Relaxed structures from a DFT study of Al(CH3)3 adsorbed on Al-terminated RuAl(100) precovered with 2.5 acac per nm²

They can include metastable forms and reference structures, such as a clean host or a free molecule. Learned potentials proposed many of the starting structures, and made any amorphous part.

A slab (Al73C23H37O8Ru54), relaxed in rev-vdW-DF2 with the first 72 atoms held:
195
Lattice="12.6974 0 0 0 12.6974 0 0 0 30" pbc="T T F"
Al 0 0 6
Al 4.233 0 6
Al 8.465 0 6
Al 2.116 2.116 6
Al 6.349 2.116 6
Al 10.581 2.116 6
Al 0 4.233 6
Al 4.233 4.233 6
Al 8.465 4.233 6
Al 2.116 6.349 6
Al 6.349 6.349 6
Al 10.581 6.349 6
Al 0 8.465 6
Al 4.233 8.465 6
Al 8.465 8.465 6
Al 2.116 10.581 6
Al 6.349 10.581 6
Al 10.581 10.581 6
Ru 2.116 0 7.496
Ru 6.349 0 7.496
Ru 10.581 0 7.496
Ru 0 2.116 7.496
Ru 4.233 2.116 7.496
Ru 8.465 2.116 7.496
Ru 2.116 4.233 7.496
Ru 6.349 4.233 7.496
Ru 10.581 4.233 7.496
Ru 0 6.349 7.496
Ru 4.233 6.349 7.496
Ru 8.465 6.349 7.496
Ru 2.116 8.465 7.496
Ru 6.349 8.465 7.496
Ru 10.581 8.465 7.496
Ru 0 10.581 7.496
Ru 4.233 10.581 7.496
Ru 8.465 10.581 7.496
Al 0 0 8.993
Al 4.233 0 8.993
Al 8.465 0 8.993
Al 2.116 2.116 8.993
Al 6.349 2.116 8.993
Al 10.581 2.116 8.993
Al 0 4.233 8.993
Al 4.233 4.233 8.993
Al 8.465 4.233 8.993
Al 2.116 6.349 8.993
Al 6.349 6.349 8.993
Al 10.581 6.349 8.993
Al 0 8.465 8.993
Al 4.233 8.465 8.993
Al 8.465 8.465 8.993
Al 2.116 10.581 8.993
Al 6.349 10.581 8.993
Al 10.581 10.581 8.993
Ru 2.116 0 10.489
Ru 6.349 0 10.489
Ru 10.581 0 10.489
Ru 0 2.116 10.489
Ru 4.233 2.116 10.489
Ru 8.465 2.116 10.489
Ru 2.116 4.233 10.489
Ru 6.349 4.233 10.489
Ru 10.581 4.233 10.489
Ru 0 6.349 10.489
Ru 4.233 6.349 10.489
Ru 8.465 6.349 10.489
Ru 2.116 8.465 10.489
Ru 6.349 8.465 10.489
Ru 10.581 8.465 10.489
Ru 0 10.581 10.489
Ru 4.233 10.581 10.489
Ru 8.465 10.581 10.489
Al 4.224 0.023 11.942
Al 6.343 2.127 11.949
Al 2.123 2.131 11.956
Al 10.587 2.102 11.963
Al 0.014 4.233 11.976
Al 4.234 4.248 12.002
Al 8.463 4.24 11.966
Al 2.117 6.331 11.983
Al 10.58 6.348 11.961
Al 6.333 6.352 11.993
Al 4.234 8.429 11.962
Al 0.001 8.464 11.96
Al 8.448 8.46 11.961
Al 2.097 10.576 11.969
Al 6.386 10.571 11.953
Al 10.59 10.603 12.004
Al 8.491 12.692 11.969
Al 12.67 12.69 11.991
Ru 4.265 10.571 13.398
Ru 0.011 2.127 13.49
Ru 4.244 2.122 13.516
Ru 8.463 2.142 13.472
Ru 6.354 4.255 13.537
Ru 10.59 4.284 13.52
Ru 8.457 6.321 13.522
Ru 12.689 6.311 13.539
Ru 2.142 8.445 13.47
Ru 10.577 8.429 13.486
Ru 6.293 8.478 13.53
Ru 8.46 10.578 13.528
Ru 2.139 12.68 13.487
Ru 6.307 12.673 13.481
Ru 2.128 4.261 13.559
Ru 4.209 6.363 13.587
Ru 0.02 10.589 13.554
Ru 10.598 12.675 13.805
Al 8.356 0.027 14.736
Al 2.134 2.121 14.727
Al 6.357 2.116 14.733
Al 10.578 2.22 14.719
Al 0.034 8.447 14.716
Al 8.426 8.441 14.722
Al 4.207 12.647 14.844
Al 0.146 0.03 14.88
Al 8.474 4.237 14.933
Al 6.337 6.372 14.919
Al 10.581 10.418 14.889
Al 2.187 10.558 14.894
Al 6.344 10.564 14.937
Al 0.011 4.215 14.959
Al 4.26 4.244 14.971
Al 2.088 6.36 14.975
Al 10.561 6.363 14.956
Al 4.187 8.521 14.975
Al 10.769 12.48 16.437
O 3.886 9.096 16.649
O 8.614 4.174 16.749
O 6.272 6.318 16.72
O 6.192 10.898 16.722
O 12.571 3.97 16.777
O 4.344 4.078 16.798
O 1.897 6.274 16.791
O 10.554 6.501 16.784
C 3.084 10.285 16.772
H 1.063 0.09 16.93
H 10.717 9.436 16.858
C 0.002 0.322 17.132
C 10.525 10.488 17.139
C 3.877 11.502 17.113
C 5.246 11.713 17.188
H 6.471 0.794 17.263
H 12.643 1.409 17.287
H 9.437 1.766 17.522
H 1.356 9.237 17.57
H 9.508 10.509 17.564
H 3.289 12.289 17.604
H 8.6 0.229 17.776
C 9.597 0.702 17.75
C 2.018 10.074 17.848
C 5.779 0.224 17.911
C 5.845 6.481 17.918
C 12.662 4.247 18.032
C 4.382 4.42 18.038
C 8.547 4.505 17.988
C 1.653 6.157 18.042
C 10.201 6.437 18.019
H 11.256 10.656 17.951
H 1.394 10.968 17.973
H 5.718 8.581 18.098
H 12.508 12.518 18.098
H 4.976 0.89 18.25
H 6.822 3.279 18.299
H 2.814 3.024 18.501
H 10.932 3.051 18.466
H 3.122 7.667 18.482
H 7.333 7.922 18.456
C 0.762 5.233 18.615
C 5.027 5.546 18.571
C 9.258 5.559 18.579
H 11.842 7.717 18.55
C 6.255 7.751 18.599
H 10.018 0.622 18.769
H 2.478 9.845 18.828
H 6.366 12.589 18.784
C 7.705 3.613 18.861
C 10.853 7.442 18.938
C 11.861 3.364 18.956
C 3.693 3.471 18.987
C 2.332 7.108 18.993
H 10.239 8.359 18.973
H 8.283 2.711 19.126
H 12.436 2.453 19.191
H 4.387 2.654 19.249
H 1.587 7.821 19.383
H 4.865 5.722 19.635
H 0.69 5.293 19.703
H 9.1 5.68 19.652
H 6.011 7.756 19.669
H 7.391 4.113 19.786
H 11.627 3.87 19.901
H 3.389 3.962 19.921
H 2.733 6.566 19.861
H 10.948 7.06 19.963

A slab (Al73C23H37O8Ru54), relaxed in rev-vdW-DF2 with the first 72 atoms held:
195
Lattice="12.6974 0 0 0 12.6974 0 0 0 30" pbc="T T F"
Al 0 0 6
Al 4.233 0 6
Al 8.465 0 6
Al 2.116 2.116 6
Al 6.349 2.116 6
Al 10.581 2.116 6
Al 0 4.233 6
Al 4.233 4.233 6
Al 8.465 4.233 6
Al 2.116 6.349 6
Al 6.349 6.349 6
Al 10.581 6.349 6
Al 0 8.465 6
Al 4.233 8.465 6
Al 8.465 8.465 6
Al 2.116 10.581 6
Al 6.349 10.581 6
Al 10.581 10.581 6
Ru 2.116 0 7.496
Ru 6.349 0 7.496
Ru 10.581 0 7.496
Ru 0 2.116 7.496
Ru 4.233 2.116 7.496
Ru 8.465 2.116 7.496
Ru 2.116 4.233 7.496
Ru 6.349 4.233 7.496
Ru 10.581 4.233 7.496
Ru 0 6.349 7.496
Ru 4.233 6.349 7.496
Ru 8.465 6.349 7.496
Ru 2.116 8.465 7.496
Ru 6.349 8.465 7.496
Ru 10.581 8.465 7.496
Ru 0 10.581 7.496
Ru 4.233 10.581 7.496
Ru 8.465 10.581 7.496
Al 0 0 8.993
Al 4.233 0 8.993
Al 8.465 0 8.993
Al 2.116 2.116 8.993
Al 6.349 2.116 8.993
Al 10.581 2.116 8.993
Al 0 4.233 8.993
Al 4.233 4.233 8.993
Al 8.465 4.233 8.993
Al 2.116 6.349 8.993
Al 6.349 6.349 8.993
Al 10.581 6.349 8.993
Al 0 8.465 8.993
Al 4.233 8.465 8.993
Al 8.465 8.465 8.993
Al 2.116 10.581 8.993
Al 6.349 10.581 8.993
Al 10.581 10.581 8.993
Ru 2.116 0 10.489
Ru 6.349 0 10.489
Ru 10.581 0 10.489
Ru 0 2.116 10.489
Ru 4.233 2.116 10.489
Ru 8.465 2.116 10.489
Ru 2.116 4.233 10.489
Ru 6.349 4.233 10.489
Ru 10.581 4.233 10.489
Ru 0 6.349 10.489
Ru 4.233 6.349 10.489
Ru 8.465 6.349 10.489
Ru 2.116 8.465 10.489
Ru 6.349 8.465 10.489
Ru 10.581 8.465 10.489
Ru 0 10.581 10.489
Ru 4.233 10.581 10.489
Ru 8.465 10.581 10.489
Al 4.231 4.211 11.948
Al 4.232 0.004 11.973
Al 12.695 0.003 11.972
Al 2.117 2.122 11.964
Al 6.354 2.104 11.959
Al 10.575 2.115 11.98
Al 0.002 4.234 11.966
Al 8.478 4.229 11.968
Al 10.575 6.346 11.996
Al 2.08 6.355 11.953
Al 6.36 6.352 11.966
Al 4.249 8.483 11.957
Al 8.467 8.461 11.975
Al 12.687 8.47 11.966
Al 2.113 10.591 11.959
Al 6.352 10.576 11.965
Al 10.581 10.582 11.98
Al 8.473 12.686 11.983
Ru 4.198 6.34 13.415
Ru 2.102 0.014 13.538
Ru 10.585 0 13.549
Ru 4.235 2.146 13.548
Ru 8.488 2.074 13.544
Ru 12.679 2.101 13.509
Ru 6.331 4.237 13.466
Ru 10.588 4.226 13.541
Ru 2.154 4.279 13.515
Ru 0.001 6.35 13.542
Ru 8.444 6.366 13.546
Ru 6.363 8.43 13.523
Ru 2.142 8.455 13.488
Ru 10.551 8.465 13.537
Ru 4.23 10.567 13.536
Ru 8.488 10.56 13.527
Ru 12.677 10.621 13.523
Ru 6.369 12.693 13.526
Al 8.444 4.228 14.736
Al 0 8.485 14.724
Al 2.094 10.566 14.749
Al 6.367 10.552 14.747
Al 4.238 0.009 14.765
Al 6.368 2.136 14.761
Al 2.1 2.163 14.755
Al 0.03 4.219 14.759
Al 4.268 8.402 14.839
Al 4.257 4.295 14.926
Al 6.269 6.312 14.907
Al 10.573 6.348 14.926
Al 2.123 6.383 14.945
Al 10.582 10.578 14.937
Al 12.684 0.03 14.958
Al 10.59 2.109 14.954
Al 8.453 8.45 14.977
Al 8.488 12.641 14.955
O 4.489 4.779 16.696
O 10.442 6.413 16.733
O 2.375 6.711 16.718
O 10.69 10.513 16.739
O 0.033 0.189 16.769
O 10.521 2.119 16.764
C 5.417 5.927 16.818
O 8.305 8.442 16.81
O 8.405 12.417 16.752
H 1.583 2.686 17.017
H 1.285 4.446 17.109
C 4.709 7.169 17.19
C 3.365 7.502 17.165
H 2.137 9.278 17.271
H 7.017 4.602 17.407
C 1.743 3.592 17.639
H 5.355 7.93 17.641
H 4.839 1.766 17.758
C 6.535 5.524 17.779
H 7.312 6.298 17.833
C 10.624 6.837 17.932
C 2.88 8.736 17.885
C 0.15 0.64 17.968
C 10.839 2.165 18.009
C 10.7 10.869 17.974
C 8.619 12.304 18.015
H 0.057 6.789 18.06
C 8.599 8.344 18.057
Al 3.613 4.049 18.216
H 3.697 9.421 18.153
H 0.066 10.397 18.197
H 2.244 0.823 18.299
H 9.929 4.059 18.399
H 1.142 3.413 18.548
H 11.984 5.288 18.546
H 7.137 9.85 18.517
H 1.632 11.875 18.525
H 7.299 1.211 18.558
C 11.925 1.497 18.589
C 4.704 2.428 18.636
C 11.885 6.383 18.61
C 9.705 7.661 18.597
C 9.719 11.655 18.594
C 1.399 0.238 18.702
H 8.929 2.675 18.834
C 9.963 3.054 18.85
H 6.172 5.32 18.802
H 2.364 8.424 18.81
C 11.839 10.317 18.785
H 6.629 12.308 18.789
C 7.558 0.198 18.896
H 5.713 2.718 18.978
C 7.629 8.999 19.008
H 11.671 9.244 18.968
H 6.85 8.269 19.29
H 4.269 1.808 19.441
H 2.654 6.075 19.547
H 12.111 1.713 19.641
C 3.464 5.347 19.724
H 11.943 6.698 19.66
H 9.869 7.802 19.666
H 11.96 10.828 19.749
H 9.814 11.762 19.675
H 1.338 0.434 19.78
H 10.303 3.126 19.891
H 8.119 9.335 19.93
H 7.841 0.216 19.956
H 4.368 5.924 19.979
H 3.187 4.784 20.635

A slab (Al73C23H37O8Ru54), relaxed in rev-vdW-DF2 with the first 72 atoms held:
195
Lattice="12.6974 0 0 0 12.6974 0 0 0 30" pbc="T T F"
Al 0 0 6
Al 4.233 0 6
Al 8.465 0 6
Al 2.116 2.116 6
Al 6.349 2.116 6
Al 10.581 2.116 6
Al 0 4.233 6
Al 4.233 4.233 6
Al 8.465 4.233 6
Al 2.116 6.349 6
Al 6.349 6.349 6
Al 10.581 6.349 6
Al 0 8.465 6
Al 4.233 8.465 6
Al 8.465 8.465 6
Al 2.116 10.581 6
Al 6.349 10.581 6
Al 10.581 10.581 6
Ru 2.116 0 7.496
Ru 6.349 0 7.496
Ru 10.581 0 7.496
Ru 0 2.116 7.496
Ru 4.233 2.116 7.496
Ru 8.465 2.116 7.496
Ru 2.116 4.233 7.496
Ru 6.349 4.233 7.496
Ru 10.581 4.233 7.496
Ru 0 6.349 7.496
Ru 4.233 6.349 7.496
Ru 8.465 6.349 7.496
Ru 2.116 8.465 7.496
Ru 6.349 8.465 7.496
Ru 10.581 8.465 7.496
Ru 0 10.581 7.496
Ru 4.233 10.581 7.496
Ru 8.465 10.581 7.496
Al 0 0 8.993
Al 4.233 0 8.993
Al 8.465 0 8.993
Al 2.116 2.116 8.993
Al 6.349 2.116 8.993
Al 10.581 2.116 8.993
Al 0 4.233 8.993
Al 4.233 4.233 8.993
Al 8.465 4.233 8.993
Al 2.116 6.349 8.993
Al 6.349 6.349 8.993
Al 10.581 6.349 8.993
Al 0 8.465 8.993
Al 4.233 8.465 8.993
Al 8.465 8.465 8.993
Al 2.116 10.581 8.993
Al 6.349 10.581 8.993
Al 10.581 10.581 8.993
Ru 2.116 0 10.489
Ru 6.349 0 10.489
Ru 10.581 0 10.489
Ru 0 2.116 10.489
Ru 4.233 2.116 10.489
Ru 8.465 2.116 10.489
Ru 2.116 4.233 10.489
Ru 6.349 4.233 10.489
Ru 10.581 4.233 10.489
Ru 0 6.349 10.489
Ru 4.233 6.349 10.489
Ru 8.465 6.349 10.489
Ru 2.116 8.465 10.489
Ru 6.349 8.465 10.489
Ru 10.581 8.465 10.489
Ru 0 10.581 10.489
Ru 4.233 10.581 10.489
Ru 8.465 10.581 10.489
Al 4.232 4.211 11.948
Al 4.232 0.004 11.973
Al 12.695 0.003 11.972
Al 2.117 2.123 11.964
Al 6.354 2.104 11.959
Al 10.575 2.116 11.981
Al 0.002 4.234 11.966
Al 8.479 4.229 11.968
Al 10.575 6.347 11.996
Al 2.08 6.355 11.953
Al 6.36 6.352 11.966
Al 4.249 8.483 11.956
Al 8.467 8.461 11.975
Al 12.687 8.47 11.966
Al 2.113 10.591 11.959
Al 6.352 10.576 11.965
Al 10.582 10.582 11.98
Al 8.473 12.686 11.982
Ru 4.198 6.34 13.415
Ru 2.102 0.014 13.539
Ru 10.585 0 13.548
Ru 4.235 2.147 13.548
Ru 8.488 2.074 13.543
Ru 12.679 2.102 13.51
Ru 6.331 4.237 13.467
Ru 10.588 4.227 13.542
Ru 2.155 4.28 13.516
Ru 0.002 6.35 13.543
Ru 8.445 6.366 13.546
Ru 6.364 8.431 13.522
Ru 2.142 8.456 13.488
Ru 10.551 8.466 13.537
Ru 4.23 10.568 13.536
Ru 8.488 10.56 13.526
Ru 12.677 10.621 13.523
Ru 6.369 12.693 13.526
Al 8.444 4.228 14.736
Al 0 8.486 14.724
Al 2.094 10.567 14.749
Al 6.367 10.552 14.746
Al 4.239 0.009 14.765
Al 6.369 2.136 14.761
Al 2.101 2.164 14.755
Al 0.03 4.22 14.76
Al 4.269 8.403 14.838
Al 4.258 4.296 14.927
Al 6.27 6.313 14.907
Al 10.573 6.349 14.927
Al 2.124 6.384 14.946
Al 10.582 10.579 14.937
Al 12.684 0.031 14.958
Al 10.59 2.109 14.954
Al 8.452 8.451 14.976
Al 8.488 12.642 14.954
O 4.492 4.784 16.697
O 10.436 6.423 16.734
O 2.377 6.717 16.717
O 10.683 10.517 16.741
O 0.031 0.19 16.769
O 10.52 2.119 16.764
C 5.42 5.931 16.818
O 8.299 8.45 16.808
O 8.402 12.42 16.751
H 1.578 2.705 17.02
H 1.288 4.466 17.111
C 4.712 7.175 17.189
C 3.368 7.508 17.163
H 2.14 9.285 17.268
H 7.022 4.611 17.408
C 1.742 3.61 17.641
H 5.359 7.936 17.638
H 4.836 1.771 17.766
C 6.537 5.531 17.779
H 7.312 6.307 17.835
C 10.626 6.858 17.928
C 2.884 8.743 17.883
C 0.159 0.652 17.963
C 10.854 2.184 18.004
H 0.061 6.82 18.04
C 10.706 10.886 17.971
C 8.633 12.332 18.013
C 8.599 8.362 18.054
H 3.702 9.428 18.149
Al 3.614 4.059 18.219
H 0.07 10.401 18.182
H 2.259 0.821 18.266
H 9.951 4.086 18.365
H 7.334 1.261 18.537
H 11.998 5.322 18.547
H 7.152 9.882 18.512
H 1.633 11.884 18.533
C 11.942 1.518 18.583
C 4.698 2.434 18.642
H 1.141 3.435 18.551
C 11.894 6.417 18.601
C 9.708 7.684 18.593
C 9.736 11.687 18.59
C 1.413 0.252 18.691
C 9.995 3.093 18.841
H 6.174 5.326 18.802
H 2.369 8.432 18.809
C 11.847 10.336 18.78
H 6.654 12.37 18.814
C 7.589 0.253 18.895
H 8.961 2.714 18.857
H 5.706 2.722 18.989
C 7.634 9.027 19.003
H 11.673 9.268 18.979
H 6.847 8.304 19.283
H 4.257 1.816 19.446
H 2.659 6.088 19.549
H 12.14 1.748 19.63
H 11.959 6.742 19.647
C 3.469 5.359 19.726
H 9.879 7.833 19.66
H 11.981 10.86 19.735
H 9.843 11.809 19.669
H 1.366 0.47 19.765
H 10.356 3.192 19.872
H 8.126 9.357 19.927
H 7.886 0.293 19.95
H 4.374 5.935 19.979
H 3.192 4.797 20.638

A slab (Al73C23H37O8Ru54), relaxed in rev-vdW-DF2 with the first 72 atoms held:
195
Lattice="12.6974 0 0 0 12.6974 0 0 0 30" pbc="T T F"
Al 0 0 6
Al 4.233 0 6
Al 8.465 0 6
Al 2.116 2.116 6
Al 6.349 2.116 6
Al 10.581 2.116 6
Al 0 4.233 6
Al 4.233 4.233 6
Al 8.465 4.233 6
Al 2.116 6.349 6
Al 6.349 6.349 6
Al 10.581 6.349 6
Al 0 8.465 6
Al 4.233 8.465 6
Al 8.465 8.465 6
Al 2.116 10.581 6
Al 6.349 10.581 6
Al 10.581 10.581 6
Ru 2.116 0 7.496
Ru 6.349 0 7.496
Ru 10.581 0 7.496
Ru 0 2.116 7.496
Ru 4.233 2.116 7.496
Ru 8.465 2.116 7.496
Ru 2.116 4.233 7.496
Ru 6.349 4.233 7.496
Ru 10.581 4.233 7.496
Ru 0 6.349 7.496
Ru 4.233 6.349 7.496
Ru 8.465 6.349 7.496
Ru 2.116 8.465 7.496
Ru 6.349 8.465 7.496
Ru 10.581 8.465 7.496
Ru 0 10.581 7.496
Ru 4.233 10.581 7.496
Ru 8.465 10.581 7.496
Al 0 0 8.993
Al 4.233 0 8.993
Al 8.465 0 8.993
Al 2.116 2.116 8.993
Al 6.349 2.116 8.993
Al 10.581 2.116 8.993
Al 0 4.233 8.993
Al 4.233 4.233 8.993
Al 8.465 4.233 8.993
Al 2.116 6.349 8.993
Al 6.349 6.349 8.993
Al 10.581 6.349 8.993
Al 0 8.465 8.993
Al 4.233 8.465 8.993
Al 8.465 8.465 8.993
Al 2.116 10.581 8.993
Al 6.349 10.581 8.993
Al 10.581 10.581 8.993
Ru 2.116 0 10.489
Ru 6.349 0 10.489
Ru 10.581 0 10.489
Ru 0 2.116 10.489
Ru 4.233 2.116 10.489
Ru 8.465 2.116 10.489
Ru 2.116 4.233 10.489
Ru 6.349 4.233 10.489
Ru 10.581 4.233 10.489
Ru 0 6.349 10.489
Ru 4.233 6.349 10.489
Ru 8.465 6.349 10.489
Ru 2.116 8.465 10.489
Ru 6.349 8.465 10.489
Ru 10.581 8.465 10.489
Ru 0 10.581 10.489
Ru 4.233 10.581 10.489
Ru 8.465 10.581 10.489
Al 4.228 0.017 11.949
Al 6.346 2.123 11.947
Al 4.233 8.448 11.947
Al 2.117 2.121 11.956
Al 10.59 2.104 11.966
Al 0.008 4.234 11.977
Al 4.234 4.232 11.978
Al 8.472 4.242 11.968
Al 2.107 6.346 11.98
Al 6.345 6.348 11.978
Al 10.578 6.345 11.965
Al 8.462 8.464 11.956
Al 12.694 8.465 11.96
Al 2.097 10.58 11.965
Al 6.364 10.574 11.96
Al 10.586 10.605 12.011
Al 8.489 12.687 11.973
Al 12.674 12.691 12.001
Ru 4.235 10.603 13.446
Ru 0.008 2.132 13.498
Ru 4.242 2.118 13.495
Ru 8.466 2.139 13.463
Ru 2.122 4.257 13.536
Ru 6.357 4.252 13.529
Ru 10.6 4.287 13.54
Ru 4.225 6.316 13.527
Ru 8.456 6.32 13.531
Ru 12.678 6.314 13.549
Ru 10.576 8.43 13.491
Ru 2.116 8.466 13.489
Ru 6.341 8.464 13.504
Ru 8.443 10.579 13.55
Ru 2.148 12.673 13.509
Ru 6.305 12.674 13.496
Ru 0.024 10.592 13.574
Ru 10.597 12.679 13.811
Al 8.352 0.037 14.742
Al 2.135 2.125 14.72
Al 6.354 2.116 14.731
Al 10.577 2.221 14.729
Al 0.009 8.445 14.732
Al 8.445 8.437 14.734
Al 4.225 8.467 14.705
Al 0.145 0.039 14.89
Al 4.221 0.013 14.944
Al 4.253 4.218 14.939
Al 8.47 4.229 14.923
Al 2.112 6.369 14.91
Al 6.329 6.359 14.927
Al 10.574 10.427 14.884
Al 2.196 10.556 14.905
Al 6.281 10.562 14.907
Al 0.031 4.226 14.985
Al 10.548 6.362 14.978
Al 10.763 12.493 16.442
O 8.561 4.128 16.732
O 1.999 6.292 16.712
O 6.228 6.3 16.742
O 0.038 4.067 16.827
O 4.32 4.076 16.764
O 10.448 6.482 16.808
O 2.532 10.62 16.753
O 6.027 10.711 16.757
H 1.064 0.044 16.941
H 10.614 9.466 16.856
C 4.24 12.383 17.008
C 0.003 0.269 17.159
C 10.471 10.52 17.157
H 12.655 1.344 17.388
C 3.151 11.471 17.504
C 5.458 11.643 17.457
H 4.185 0.621 17.598
H 8.549 0.569 17.617
H 9.718 1.886 17.607
H 9.451 10.573 17.574
C 9.624 0.796 17.735
C 1.523 6.513 17.886
C 5.702 6.508 17.898
H 1.586 8.646 17.937
C 4.209 4.475 17.981
C 8.441 4.461 17.967
C 10.051 6.429 18.031
H 5.96 8.628 17.975
H 11.201 10.638 17.979
C 0.039 4.471 18.053
H 12.516 12.401 18.091
H 6.626 3.367 18.205
H 2.498 3.253 18.383
C 0.663 5.629 18.548
C 4.783 5.643 18.512
C 1.949 7.794 18.539
H 3.049 7.868 18.526
H 11.032 3.295 18.62
C 9.13 5.518 18.578
C 6.168 7.747 18.608
H 11.589 7.813 18.613
H 7.264 7.705 18.727
H 9.903 0.547 18.775
C 7.532 3.587 18.789
H 7.135 11.708 18.788
C 6.05 11.885 18.812
C 3.439 3.544 18.878
C 10.591 7.5 18.945
H 9.934 8.385 18.902
H 4.028 2.619 19.02
H 8.033 2.625 18.986
C 12.014 3.576 19.025
C 2.801 11.433 18.963
H 1.74 11.17 19.088
H 5.843 0.209 19.165
H 12.588 2.643 19.163
H 3.004 12.399 19.449
H 4.518 5.878 19.543
H 3.389 10.665 19.505
H 8.933 5.646 19.644
H 0.454 5.863 19.593
H 1.581 7.89 19.569
H 5.699 7.877 19.592
H 5.627 11.188 19.564
H 7.255 4.05 19.744
H 3.221 3.98 19.861
H 11.882 4.05 20.006
H 10.635 7.164 19.991

A slab (Al73C23H37O8Ru54), relaxed in rev-vdW-DF2 with the first 72 atoms held:
195
Lattice="12.6974 0 0 0 12.6974 0 0 0 30" pbc="T T F"
Al 0 0 6
Al 4.233 0 6
Al 8.465 0 6
Al 2.116 2.116 6
Al 6.349 2.116 6
Al 10.581 2.116 6
Al 0 4.233 6
Al 4.233 4.233 6
Al 8.465 4.233 6
Al 2.116 6.349 6
Al 6.349 6.349 6
Al 10.581 6.349 6
Al 0 8.465 6
Al 4.233 8.465 6
Al 8.465 8.465 6
Al 2.116 10.581 6
Al 6.349 10.581 6
Al 10.581 10.581 6
Ru 2.116 0 7.496
Ru 6.349 0 7.496
Ru 10.581 0 7.496
Ru 0 2.116 7.496
Ru 4.233 2.116 7.496
Ru 8.465 2.116 7.496
Ru 2.116 4.233 7.496
Ru 6.349 4.233 7.496
Ru 10.581 4.233 7.496
Ru 0 6.349 7.496
Ru 4.233 6.349 7.496
Ru 8.465 6.349 7.496
Ru 2.116 8.465 7.496
Ru 6.349 8.465 7.496
Ru 10.581 8.465 7.496
Ru 0 10.581 7.496
Ru 4.233 10.581 7.496
Ru 8.465 10.581 7.496
Al 0 0 8.993
Al 4.233 0 8.993
Al 8.465 0 8.993
Al 2.116 2.116 8.993
Al 6.349 2.116 8.993
Al 10.581 2.116 8.993
Al 0 4.233 8.993
Al 4.233 4.233 8.993
Al 8.465 4.233 8.993
Al 2.116 6.349 8.993
Al 6.349 6.349 8.993
Al 10.581 6.349 8.993
Al 0 8.465 8.993
Al 4.233 8.465 8.993
Al 8.465 8.465 8.993
Al 2.116 10.581 8.993
Al 6.349 10.581 8.993
Al 10.581 10.581 8.993
Ru 2.116 0 10.489
Ru 6.349 0 10.489
Ru 10.581 0 10.489
Ru 0 2.116 10.489
Ru 4.233 2.116 10.489
Ru 8.465 2.116 10.489
Ru 2.116 4.233 10.489
Ru 6.349 4.233 10.489
Ru 10.581 4.233 10.489
Ru 0 6.349 10.489
Ru 4.233 6.349 10.489
Ru 8.465 6.349 10.489
Ru 2.116 8.465 10.489
Ru 6.349 8.465 10.489
Ru 10.581 8.465 10.489
Ru 0 10.581 10.489
Ru 4.233 10.581 10.489
Ru 8.465 10.581 10.489
Al -0.001 0.007 11.983
Al 8.473 0.006 11.978
Al 2.109 2.083 11.955
Al 6.362 2.119 11.957
Al 10.587 2.116 11.972
Al 4.253 4.25 11.953
Al 8.469 4.23 11.991
Al 12.665 4.223 11.966
Al 6.347 6.341 11.973
Al 10.567 6.345 11.96
Al 2.13 6.371 11.972
Al 0.01 8.482 11.96
Al 4.222 8.467 11.964
Al 8.458 8.464 11.957
Al 2.109 10.575 11.993
Al 6.344 10.576 11.966
Al 10.585 10.59 11.969
Al 4.233 12.686 11.96
Ru 2.105 4.213 13.405
Ru 2.097 0 13.543
Ru 0.038 2.13 13.535
Ru 4.222 2.142 13.456
Ru 8.469 2.117 13.535
Ru 6.346 4.251 13.54
Ru 0.017 6.335 13.467
Ru 4.225 6.335 13.527
Ru 8.443 6.331 13.542
Ru 6.339 8.433 13.511
Ru 10.579 8.493 13.488
Ru 4.206 10.579 13.544
Ru 8.48 10.601 13.535
Ru 12.692 10.612 13.549
Ru 6.379 12.691 13.532
Ru 10.59 12.679 13.531
Ru 10.588 4.239 13.556
Ru 2.11 8.457 13.558
Al 4.232 0.038 14.725
Al 6.329 2.13 14.74
Al 10.599 6.378 14.736
Al 8.462 8.462 14.74
Al 12.686 8.456 14.747
Al 10.608 2.105 14.751
Al 4.178 4.241 14.836
Al 4.223 8.44 14.771
Al 6.35 10.552 14.754
Al 8.508 0.015 14.948
Al 12.692 0.028 14.949
Al 2.145 2.133 14.917
Al 0.043 4.249 14.948
Al 8.459 4.217 14.941
Al 2.103 6.275 14.937
Al 10.592 10.592 14.938
Al 6.323 6.324 14.954
Al 2.076 10.587 14.956
O 0.536 4.529 16.644
O 2.496 2.332 16.682
O 8.533 0.018 16.783
O 0.006 0.173 16.791
O 8.338 4.319 16.764
C 1.673 5.377 16.832
O 6.248 6.349 16.789
O 10.497 10.546 16.764
O 1.957 10.749 16.796
C 3.272 3.332 17.143
H 5.06 2.122 17.221
C 2.92 4.672 17.184
H 0.484 7.072 17.487
H 4.507 11.16 17.509
H 3.685 5.319 17.632
C 0.625 0.529 17.847
C 4.518 2.854 17.849
H 10.835 4.622 17.771
C 8.717 4.946 17.822
H 10.26 8.088 17.768
C 9.802 10.168 17.776
C 2.422 11.428 17.781
C 8.173 12.092 17.849
H 0.303 2.628 17.883
C 1.323 6.454 17.855
C 6.832 6.626 17.903
H 6.242 0.272 18.08
H 5.202 3.675 18.111
H 2.172 7.127 18.055
H 6.191 8.645 18.121
C 8.679 10.853 18.274
C 3.759 10.999 18.31
C 8.002 6.018 18.385
C 1.752 12.52 18.377
C 0.121 1.753 18.538
C 9.984 4.463 18.462
C 10.296 8.937 18.476
H 3.743 9.918 18.512
H 9.92 3.375 18.625
C 7.148 0.106 18.687
H 11.731 1.66 18.681
C 6.167 7.708 18.709
H 4.23 2.322 18.774
H 1.003 6.001 18.814
H 11.353 9.076 18.75
H 5.105 7.454 18.86
H 0.975 9.179 18.89
H 7.531 1.105 18.952
H 2.32 0.37 19.132
H 8.251 10.454 19.194
H 4.062 11.545 19.212
H 8.382 6.399 19.333
H 11.164 11.948 19.316
H 10.202 4.966 19.413
H 9.713 8.689 19.371
H 0.606 1.924 19.508
H 6.886 12.259 19.602
H 6.643 7.877 19.682
C 1.161 9.446 19.942
H 2.191 9.134 20.181
C 11.613 11.922 20.321
Al 0.817 11.355 20.352
H 0.494 8.813 20.554
H 11.463 0.217 20.777
H 11.021 11.202 20.913
H 3.071 12.005 21.524
H 1.895 0.63 21.697
C 2.002 12.229 21.679
H 1.758 11.877 22.696
